Relaxed structures from a DFT study of Co(EtCp) adsorbed on Si-terminated CoSi2(111) precovered with 16.1 Si per nm²

They can include metastable forms and reference structures, such as a clean host or a free molecule. Learned potentials proposed many of the starting structures, and made any amorphous part.

A slab (C7Co49H9Si120), relaxed in rev-vdW-DF2 with the first 72 atoms held:
185
Lattice="13.1029 0 0 -6.5515 11.3475 0 0 0 32.5" pbc="T T F"
Si 4.368 0 6
Si 10.919 0 6
Si 1.092 1.891 6
Si 7.643 1.891 6
Si -2.184 3.783 6
Si 4.368 3.783 6
Si 1.092 5.674 6
Si 7.643 5.674 6
Si -2.184 7.565 6
Si 4.368 7.565 6
Si -5.46 9.456 6
Si 1.092 9.456 6
Co 2.184 0 6.772
Co 8.735 0 6.772
Co -1.092 1.891 6.772
Co 5.46 1.891 6.772
Co 2.184 3.783 6.772
Co 8.735 3.783 6.772
Co -1.092 5.674 6.772
Co 5.459 5.674 6.772
Co -4.368 7.565 6.772
Co 2.184 7.565 6.772
Co -1.092 9.456 6.772
Co 5.459 9.456 6.772
Si 0 0 7.544
Si 6.551 0 7.544
Si 3.276 1.891 7.544
Si 9.827 1.891 7.544
Si 0 3.783 7.544
Si 6.551 3.783 7.544
Si -3.276 5.674 7.544
Si 3.276 5.674 7.544
Si 0 7.565 7.544
Si 6.551 7.565 7.544
Si -3.276 9.456 7.544
Si 3.276 9.456 7.544
Si 2.184 0 9.088
Si 8.735 0 9.088
Si -1.092 1.891 9.088
Si 5.46 1.891 9.088
Si 2.184 3.783 9.088
Si 8.735 3.783 9.088
Si -1.092 5.674 9.088
Si 5.459 5.674 9.088
Si -4.368 7.565 9.088
Si 2.184 7.565 9.088
Si -1.092 9.456 9.088
Si 5.459 9.456 9.088
Co 0 0 9.861
Co 6.551 0 9.861
Co 3.276 1.891 9.861
Co 9.827 1.891 9.861
Co 0 3.783 9.861
Co 6.551 3.783 9.861
Co -3.276 5.674 9.861
Co 3.276 5.674 9.861
Co 0 7.565 9.861
Co 6.551 7.565 9.861
Co -3.276 9.456 9.861
Co 3.276 9.456 9.861
Si 4.368 0 10.633
Si 10.919 0 10.633
Si 1.092 1.891 10.633
Si 7.643 1.891 10.633
Si -2.184 3.783 10.633
Si 4.368 3.783 10.633
Si 1.092 5.674 10.633
Si 7.643 5.674 10.633
Si -2.184 7.565 10.633
Si 4.368 7.565 10.633
Si -5.46 9.456 10.633
Si 1.092 9.456 10.633
Si 6.552 -0.001 12.181
Si 3.271 1.881 12.173
Si 9.826 1.887 12.181
Si -0.001 3.782 12.181
Si 6.557 3.772 12.17
Si -3.263 5.672 12.175
Si 3.264 5.673 12.17
Si -0.004 7.562 12.181
Si 6.556 7.573 12.17
Si -3.277 9.456 12.181
Si 3.267 9.467 12.175
Si -6.551 11.346 12.181
Co 1.091 1.891 12.95
Co 4.357 3.764 12.936
Co 7.667 5.673 12.938
Co 4.355 7.585 12.937
Co 4.368 -0.001 12.952
Co 7.644 1.887 12.959
Co 10.919 3.778 12.951
Co 1.087 5.673 12.958
Co -2.187 7.566 12.953
Co -5.459 9.457 12.96
Co 1.088 9.454 12.95
Co 4.37 11.346 12.953
Si 5.46 5.674 13.589
Si 2.185 0.002 13.723
Si -1.091 1.889 13.724
Si 5.461 1.886 13.725
Si 2.178 3.781 13.722
Si 8.739 3.776 13.724
Si -1.097 5.672 13.723
Si -4.365 7.569 13.728
Si 2.176 7.566 13.723
Si -1.094 9.456 13.725
Si 5.461 9.461 13.727
Si 2.185 11.343 13.723
Si 4.346 3.743 15.222
Si 7.679 5.667 15.224
Si 4.343 7.593 15.223
Si 1.086 1.888 15.251
Si 7.651 1.867 15.254
Si 10.915 3.771 15.253
Si 1.065 5.668 15.252
Si -2.19 7.564 15.255
Si 1.084 9.448 15.253
Si -5.453 9.467 15.256
Si -2.182 11.341 15.254
Si 4.369 11.342 15.255
Co 5.457 5.669 15.859
Co 2.187 0.005 16.07
Co 5.46 1.882 16.093
Co 12.012 1.886 16.068
Co 2.174 3.776 16.088
Co 8.736 3.771 16.091
Co -1.108 5.668 16.073
Co -4.368 7.563 16.097
Co 2.172 7.56 16.091
Co -1.095 9.452 16.07
Co 5.458 9.454 16.096
Co 2.187 11.331 16.071
Si 3.299 5.67 16.648
Si 6.537 3.803 16.661
Si 6.535 7.537 16.653
Si 0.004 0.004 16.788
Si 3.274 1.888 16.8
Si 9.832 1.878 16.787
Si -0.013 3.781 16.788
Si 9.824 5.668 16.805
Si -0.015 7.561 16.79
Si -3.274 9.462 16.79
Si 3.273 9.45 16.802
Si 0.003 11.336 16.79
Si 5.451 5.667 18.039
Si 8.718 0 18.392
Si 5.415 1.851 18.424
Si 12.007 1.881 18.395
Si 2.158 3.716 18.42
Si 8.772 3.789 18.42
Si -1.088 5.662 18.395
Si -4.325 7.534 18.43
Si 2.162 7.606 18.422
Si -1.102 9.445 18.398
Si 5.411 9.478 18.428
Si -4.384 11.322 18.392
Si 6.506 3.842 19.234
Si 3.328 5.658 19.213
Si 6.509 7.491 19.223
Si 13.095 -0.001 19.448
Si 9.832 1.872 19.435
Si -0.009 11.325 19.449
Si 3.243 1.843 19.472
Si -0.021 3.767 19.453
Si -3.244 5.657 19.483
Si -0.021 7.558 19.45
Si -3.276 9.45 19.45
Si 3.243 9.481 19.478
Co 5.431 5.671 20.321
H 7.844 2.87 21.571
H 5.304 2.451 21.667
H 3.711 7.315 21.905
C 4.318 5.143 22.034
C 4.498 6.565 21.962
C 5.902 6.823 22.002
H 6.37 7.805 22.027
C 5.601 4.518 22.143
H 3.363 4.619 22.065
H 7.661 5.432 22.136
C 6.583 5.565 22.089
C 5.835 3.061 22.421
C 7.302 2.653 22.507
H 7.39 1.572 22.685
H 7.82 3.178 23.323
H 5.332 2.832 23.378

A slab (C7Co49H9Si120), relaxed in rev-vdW-DF2 with the first 72 atoms held:
185
Lattice="13.1029 0 0 -6.5515 11.3475 0 0 0 32.5" pbc="T T F"
Si 4.368 0 6
Si 10.919 0 6
Si 1.092 1.891 6
Si 7.643 1.891 6
Si -2.184 3.783 6
Si 4.368 3.783 6
Si 1.092 5.674 6
Si 7.643 5.674 6
Si -2.184 7.565 6
Si 4.368 7.565 6
Si -5.46 9.456 6
Si 1.092 9.456 6
Co 2.184 0 6.772
Co 8.735 0 6.772
Co -1.092 1.891 6.772
Co 5.46 1.891 6.772
Co 2.184 3.783 6.772
Co 8.735 3.783 6.772
Co -1.092 5.674 6.772
Co 5.459 5.674 6.772
Co -4.368 7.565 6.772
Co 2.184 7.565 6.772
Co -1.092 9.456 6.772
Co 5.459 9.456 6.772
Si 0 0 7.544
Si 6.551 0 7.544
Si 3.276 1.891 7.544
Si 9.827 1.891 7.544
Si 0 3.783 7.544
Si 6.551 3.783 7.544
Si -3.276 5.674 7.544
Si 3.276 5.674 7.544
Si 0 7.565 7.544
Si 6.551 7.565 7.544
Si -3.276 9.456 7.544
Si 3.276 9.456 7.544
Si 2.184 0 9.088
Si 8.735 0 9.088
Si -1.092 1.891 9.088
Si 5.46 1.891 9.088
Si 2.184 3.783 9.088
Si 8.735 3.783 9.088
Si -1.092 5.674 9.088
Si 5.459 5.674 9.088
Si -4.368 7.565 9.088
Si 2.184 7.565 9.088
Si -1.092 9.456 9.088
Si 5.459 9.456 9.088
Co 0 0 9.861
Co 6.551 0 9.861
Co 3.276 1.891 9.861
Co 9.827 1.891 9.861
Co 0 3.783 9.861
Co 6.551 3.783 9.861
Co -3.276 5.674 9.861
Co 3.276 5.674 9.861
Co 0 7.565 9.861
Co 6.551 7.565 9.861
Co -3.276 9.456 9.861
Co 3.276 9.456 9.861
Si 4.368 0 10.633
Si 10.919 0 10.633
Si 1.092 1.891 10.633
Si 7.643 1.891 10.633
Si -2.184 3.783 10.633
Si 4.368 3.783 10.633
Si 1.092 5.674 10.633
Si 7.643 5.674 10.633
Si -2.184 7.565 10.633
Si 4.368 7.565 10.633
Si -5.46 9.456 10.633
Si 1.092 9.456 10.633
Si 6.551 0 12.181
Si 3.271 1.882 12.174
Si 9.826 1.887 12.181
Si -0.001 3.782 12.181
Si 6.558 3.772 12.17
Si -3.262 5.672 12.174
Si 3.266 5.673 12.17
Si -0.004 7.563 12.181
Si 6.556 7.572 12.171
Si -3.277 9.457 12.181
Si 3.268 9.466 12.175
Si -6.551 11.346 12.18
Co 1.091 1.89 12.949
Co 4.359 3.765 12.936
Co 7.667 5.673 12.939
Co 4.357 7.584 12.938
Co 1.087 9.455 12.949
Co 4.368 0 12.952
Co 7.645 1.887 12.959
Co 10.918 3.778 12.952
Co 1.089 5.673 12.955
Co -2.187 7.567 12.953
Co -5.459 9.458 12.959
Co 4.37 11.346 12.954
Si 5.461 5.674 13.595
Si 2.185 0.002 13.723
Si -1.092 1.889 13.724
Si 5.462 1.886 13.725
Si 2.179 3.78 13.72
Si 8.739 3.776 13.725
Si -1.096 5.673 13.718
Si -4.365 7.57 13.727
Si 2.177 7.567 13.72
Si -1.094 9.457 13.725
Si 5.462 9.461 13.728
Si 2.185 11.343 13.723
Si 4.35 3.747 15.222
Si 1.069 5.668 15.248
Si 7.683 5.668 15.226
Si 4.348 7.593 15.223
Si 1.085 1.887 15.251
Si 7.651 1.867 15.254
Si 10.914 3.772 15.254
Si -2.19 7.565 15.255
Si -5.454 9.469 15.255
Si 1.084 9.45 15.251
Si -2.182 11.343 15.255
Si 4.37 11.342 15.256
Co 5.468 5.671 15.867
Co 2.188 0.006 16.071
Co 5.461 1.885 16.094
Co 12.011 1.886 16.069
Co 2.175 3.776 16.084
Co 8.734 3.77 16.096
Co -1.101 5.67 16.063
Co -4.369 7.567 16.095
Co 2.173 7.562 16.086
Co -1.094 9.454 16.07
Co 5.46 9.454 16.096
Co 2.187 11.331 16.071
Si 3.305 5.671 16.633
Si 6.538 3.801 16.671
Si 6.538 7.541 16.671
Si 0.004 0.005 16.789
Si 3.275 1.889 16.8
Si 9.831 1.877 16.79
Si -0.012 3.78 16.783
Si 9.827 5.67 16.797
Si -0.014 7.563 16.784
Si -3.273 9.464 16.789
Si 3.273 9.451 16.802
Si 0.003 11.338 16.79
Si 5.456 5.666 18.049
Si 5.41 1.857 18.425
Si 11.991 1.879 18.397
Si 2.143 3.705 18.417
Si 8.756 3.787 18.423
Si -1.077 5.662 18.381
Si -4.345 7.536 18.424
Si 2.145 7.616 18.416
Si -1.114 9.446 18.399
Si 5.409 9.466 18.427
Si -4.391 11.324 18.394
Si 2.158 11.344 18.392
Si 3.305 5.659 19.169
Si 6.493 3.84 19.269
Si 6.497 7.486 19.268
Si 9.812 1.869 19.441
Si -3.236 5.661 19.438
Si -3.292 9.447 19.449
Si -0.019 11.328 19.449
Si 6.532 11.343 19.445
Si 3.24 1.842 19.477
Si -0.034 3.763 19.454
Si -0.034 7.56 19.451
Si 3.238 9.479 19.476
Co 5.363 5.665 20.33
H 8.406 3.735 21.634
H 8.41 6.281 21.831
H 3.378 7.106 21.824
H 3.299 4.375 21.859
C 4.189 4.998 21.928
C 4.229 6.435 21.913
C 5.525 4.527 22.104
C 5.591 6.83 22.075
H 5.947 7.856 22.147
H 5.817 3.483 22.184
C 6.406 5.655 22.215
C 8.498 4.257 22.6
C 7.865 5.644 22.551
H 9.571 4.332 22.825
H 8.033 3.627 23.373
H 7.983 6.141 23.531

A slab (C7Co49H9Si120), relaxed in rev-vdW-DF2 with the first 72 atoms held:
185
Lattice="13.1029 0 0 -6.5515 11.3475 0 0 0 32.5" pbc="T T F"
Si 4.368 0 6
Si 10.919 0 6
Si 1.092 1.891 6
Si 7.643 1.891 6
Si -2.184 3.783 6
Si 4.368 3.783 6
Si 1.092 5.674 6
Si 7.643 5.674 6
Si -2.184 7.565 6
Si 4.368 7.565 6
Si -5.46 9.456 6
Si 1.092 9.456 6
Co 2.184 0 6.772
Co 8.735 0 6.772
Co -1.092 1.891 6.772
Co 5.46 1.891 6.772
Co 2.184 3.783 6.772
Co 8.735 3.783 6.772
Co -1.092 5.674 6.772
Co 5.459 5.674 6.772
Co -4.368 7.565 6.772
Co 2.184 7.565 6.772
Co -1.092 9.456 6.772
Co 5.459 9.456 6.772
Si 0 0 7.544
Si 6.551 0 7.544
Si 3.276 1.891 7.544
Si 9.827 1.891 7.544
Si 0 3.783 7.544
Si 6.551 3.783 7.544
Si -3.276 5.674 7.544
Si 3.276 5.674 7.544
Si 0 7.565 7.544
Si 6.551 7.565 7.544
Si -3.276 9.456 7.544
Si 3.276 9.456 7.544
Si 2.184 0 9.088
Si 8.735 0 9.088
Si -1.092 1.891 9.088
Si 5.46 1.891 9.088
Si 2.184 3.783 9.088
Si 8.735 3.783 9.088
Si -1.092 5.674 9.088
Si 5.459 5.674 9.088
Si -4.368 7.565 9.088
Si 2.184 7.565 9.088
Si -1.092 9.456 9.088
Si 5.459 9.456 9.088
Co 0 0 9.861
Co 6.551 0 9.861
Co 3.276 1.891 9.861
Co 9.827 1.891 9.861
Co 0 3.783 9.861
Co 6.551 3.783 9.861
Co -3.276 5.674 9.861
Co 3.276 5.674 9.861
Co 0 7.565 9.861
Co 6.551 7.565 9.861
Co -3.276 9.456 9.861
Co 3.276 9.456 9.861
Si 4.368 0 10.633
Si 10.919 0 10.633
Si 1.092 1.891 10.633
Si 7.643 1.891 10.633
Si -2.184 3.783 10.633
Si 4.368 3.783 10.633
Si 1.092 5.674 10.633
Si 7.643 5.674 10.633
Si -2.184 7.565 10.633
Si 4.368 7.565 10.633
Si -5.46 9.456 10.633
Si 1.092 9.456 10.633
Si 6.556 0.008 12.17
Si 3.267 1.903 12.175
Si 9.826 1.891 12.181
Si 0 3.782 12.181
Si 6.552 3.781 12.181
Si 3.275 5.67 12.182
Si 9.821 5.663 12.174
Si 0.006 7.554 12.17
Si 6.551 7.565 12.181
Si -3.288 9.456 12.17
Si 3.289 9.454 12.175
Si 6.549 11.345 12.182
Co 4.355 0.021 12.937
Co -2.195 7.546 12.935
Co 1.115 9.455 12.938
Co 10.918 0.001 12.953
Co 1.088 1.889 12.951
Co 7.644 1.893 12.959
Co -2.183 3.781 12.951
Co 4.37 3.782 12.953
Co 1.093 5.67 12.959
Co 7.643 5.674 12.951
Co 4.368 7.561 12.951
Co 7.639 9.455 12.959
Si -1.092 9.457 13.586
Si 2.176 0.001 13.724
Si 8.739 0.004 13.726
Si 5.462 1.897 13.726
Si 12.01 1.891 13.726
Si 2.185 3.778 13.724
Si 8.737 3.784 13.723
Si -1.091 5.668 13.723
Si 5.46 5.672 13.725
Si 2.188 7.559 13.724
Si 8.73 7.563 13.724
Si 5.455 9.455 13.724
Si 4.343 0.032 15.222
Si -2.205 7.528 15.221
Si 1.13 9.45 15.223
Si 10.915 0 15.255
Si 1.085 1.883 15.254
Si 7.651 1.903 15.255
Si 4.37 3.778 15.255
Si 10.92 3.775 15.253
Si 1.1 5.649 15.254
Si 7.637 5.671 15.254
Si 4.364 7.554 15.254
Si 7.618 9.45 15.254
Co -1.094 9.458 15.855
Co 8.737 -0.001 16.093
Co 5.459 1.892 16.093
Co 12.009 1.888 16.072
Co 2.188 3.766 16.073
Co 8.738 3.787 16.07
Co -1.093 5.663 16.089
Co 5.458 5.67 16.07
Co 2.185 7.553 16.093
Co 8.727 7.56 16.092
Co 5.444 9.451 16.073
Co -4.379 11.343 16.094
Si -0.017 7.587 16.65
Si -3.25 9.454 16.648
Si -0.014 11.323 16.655
Si 3.274 1.886 16.805
Si 9.83 1.897 16.789
Si 0.005 3.772 16.791
Si 6.556 3.788 16.789
Si 3.28 5.66 16.791
Si 9.826 5.67 16.8
Si 6.539 7.563 16.791
Si 3.272 9.451 16.804
Si 6.537 11.344 16.792
Si -1.099 9.452 18.034
Si 2.166 0.036 18.425
Si 5.412 1.909 18.424
Si 12.005 1.877 18.401
Si 2.17 3.779 18.395
Si 8.72 3.755 18.393
Si -1.139 5.62 18.422
Si 5.454 5.66 18.398
Si 8.717 7.497 18.425
Si 2.226 7.565 18.423
Si 5.467 9.441 18.395
Si 2.227 11.314 18.423
Si -0.048 7.612 19.205
Si -3.212 9.44 19.219
Si -0.038 11.273 19.23
Si 9.828 1.881 19.448
Si 6.544 3.776 19.448
Si 3.28 5.649 19.449
Si 3.247 1.91 19.481
Si -0.004 3.756 19.454
Si 9.799 5.619 19.477
Si 6.534 7.546 19.452
Si 3.31 9.439 19.479
Si 6.534 11.335 19.45
Co -1.095 9.432 20.314
H 1.744 7.798 21.736
H 0.49 6.556 21.899
H 5.088 0.368 22.005
H -2.138 7.384 22.047
C -1.645 8.355 22.038
C -2.297 9.63 22.021
C -0.013 9.985 22.036
C -1.289 10.642 22.012
C -0.225 8.569 22.071
H -3.371 9.802 22.057
H 0.96 10.473 22.06
C 0.831 7.529 22.293
C 1.163 7.392 23.787
H 1.933 6.623 23.934
H 1.543 8.34 24.195
H 0.273 7.104 24.366

A slab (C7Co49H9Si120), relaxed in rev-vdW-DF2 with the first 72 atoms held:
185
Lattice="13.1029 0 0 -6.5515 11.3475 0 0 0 32.5" pbc="T T F"
Si 4.368 0 6
Si 10.919 0 6
Si 1.092 1.891 6
Si 7.643 1.891 6
Si -2.184 3.783 6
Si 4.368 3.783 6
Si 1.092 5.674 6
Si 7.643 5.674 6
Si -2.184 7.565 6
Si 4.368 7.565 6
Si -5.46 9.456 6
Si 1.092 9.456 6
Co 2.184 0 6.772
Co 8.735 0 6.772
Co -1.092 1.891 6.772
Co 5.46 1.891 6.772
Co 2.184 3.783 6.772
Co 8.735 3.783 6.772
Co -1.092 5.674 6.772
Co 5.459 5.674 6.772
Co -4.368 7.565 6.772
Co 2.184 7.565 6.772
Co -1.092 9.456 6.772
Co 5.459 9.456 6.772
Si 0 0 7.544
Si 6.551 0 7.544
Si 3.276 1.891 7.544
Si 9.827 1.891 7.544
Si 0 3.783 7.544
Si 6.551 3.783 7.544
Si -3.276 5.674 7.544
Si 3.276 5.674 7.544
Si 0 7.565 7.544
Si 6.551 7.565 7.544
Si -3.276 9.456 7.544
Si 3.276 9.456 7.544
Si 2.184 0 9.088
Si 8.735 0 9.088
Si -1.092 1.891 9.088
Si 5.46 1.891 9.088
Si 2.184 3.783 9.088
Si 8.735 3.783 9.088
Si -1.092 5.674 9.088
Si 5.459 5.674 9.088
Si -4.368 7.565 9.088
Si 2.184 7.565 9.088
Si -1.092 9.456 9.088
Si 5.459 9.456 9.088
Co 0 0 9.861
Co 6.551 0 9.861
Co 3.276 1.891 9.861
Co 9.827 1.891 9.861
Co 0 3.783 9.861
Co 6.551 3.783 9.861
Co -3.276 5.674 9.861
Co 3.276 5.674 9.861
Co 0 7.565 9.861
Co 6.551 7.565 9.861
Co -3.276 9.456 9.861
Co 3.276 9.456 9.861
Si 4.368 0 10.633
Si 10.919 0 10.633
Si 1.092 1.891 10.633
Si 7.643 1.891 10.633
Si -2.184 3.783 10.633
Si 4.368 3.783 10.633
Si 1.092 5.674 10.633
Si 7.643 5.674 10.633
Si -2.184 7.565 10.633
Si 4.368 7.565 10.633
Si -5.46 9.456 10.633
Si 1.092 9.456 10.633
Si 13.091 0 12.17
Si 3.28 1.899 12.17
Si 9.824 1.888 12.181
Si -0.008 3.793 12.175
Si 6.55 3.783 12.181
Si -3.275 5.673 12.181
Si 3.277 5.673 12.181
Si 0 7.561 12.181
Si 6.545 7.556 12.173
Si -3.27 9.446 12.17
Si 3.275 9.456 12.181
Si 0.014 11.346 12.175
Co 4.391 -0.001 12.937
Co 1.08 1.911 12.938
Co 7.643 5.673 12.95
Co 7.633 9.438 12.936
Co 10.915 -0.001 12.959
Co 7.641 1.893 12.953
Co 4.368 3.784 12.96
Co 10.916 3.781 12.951
Co 1.094 5.672 12.953
Co -2.182 7.561 12.958
Co 4.367 7.565 12.952
Co 1.093 9.452 12.95
Si 2.184 0.001 13.589
Si 5.463 1.896 13.727
Si 12.004 1.892 13.724
Si 2.186 3.787 13.728
Si 8.734 3.782 13.723
Si -1.09 5.669 13.723
Si 5.461 5.676 13.723
Si 2.185 7.563 13.725
Si 8.737 7.559 13.722
Si -1.087 9.45 13.723
Si 5.454 9.455 13.725
Si 2.18 11.346 13.723
Si 1.068 1.92 15.224
Si 7.621 9.419 15.222
Si -2.147 11.341 15.223
Si 7.638 1.891 15.255
Si 4.374 3.795 15.256
Si 10.912 3.773 15.254
Si 1.095 5.669 15.255
Si 7.643 5.668 15.251
Si -2.175 7.54 15.252
Si 4.362 7.564 15.254
Si 1.089 9.445 15.253
Si 4.343 11.342 15.255
Co -4.37 11.344 15.859
Co 5.459 1.89 16.095
Co 12.002 1.886 16.092
Co 2.183 3.782 16.097
Co 8.73 3.781 16.067
Co -1.088 5.658 16.073
Co 5.462 5.68 16.07
Co 2.183 7.561 16.07
Co 8.735 7.554 16.088
Co -1.09 9.444 16.091
Co 5.452 9.453 16.093
Co 2.168 11.342 16.071
Si -3.29 9.476 16.647
Si 3.26 1.864 16.653
Si -6.526 11.346 16.662
Si 9.813 1.889 16.787
Si -0.003 3.777 16.805
Si 6.553 3.789 16.788
Si 3.28 5.679 16.79
Si 9.832 5.662 16.788
Si 0.005 7.551 16.79
Si 6.55 7.563 16.801
Si 3.265 9.454 16.79
Si -0.003 11.342 16.802
Si -4.368 11.337 18.039
Si -1.104 1.926 18.42
Si 5.503 1.861 18.427
Si 2.136 3.804 18.43
Si 8.729 3.774 18.394
Si 5.447 5.648 18.393
Si -1.104 5.672 18.395
Si 8.69 7.51 18.42
Si 2.18 7.551 18.399
Si 5.448 9.399 18.424
Si -1.044 9.457 18.421
Si 2.192 11.332 18.392
Si 3.234 1.818 19.224
Si -3.315 9.493 19.21
Si -6.475 11.338 19.236
Si 9.808 1.885 19.433
Si 6.556 3.775 19.448
Si 3.272 5.671 19.45
Si -0.03 3.802 19.483
Si 9.825 5.647 19.453
Si 0.005 7.543 19.45
Si 6.526 7.514 19.474
Si 3.262 9.437 19.45
Si 0.038 11.332 19.478
Co -4.351 11.32 20.321
H 11.697 0.748 21.572
H 5.989 9.662 21.678
H -2.081 10.589 21.899
C 2.993 0.932 22.002
H 3.635 1.81 22.026
C -4.279 10.085 22.031
C -3.116 10.922 21.958
C 1.563 0.93 22.095
H 0.932 1.814 22.146
H -4.284 8.997 22.057
C -5.44 10.915 22.146
C 6.272 10.424 22.427
C 11.763 0.17 22.509
H 4.22 11.079 22.686
H 11.975 0.879 23.324
H 6.313 9.879 23.388
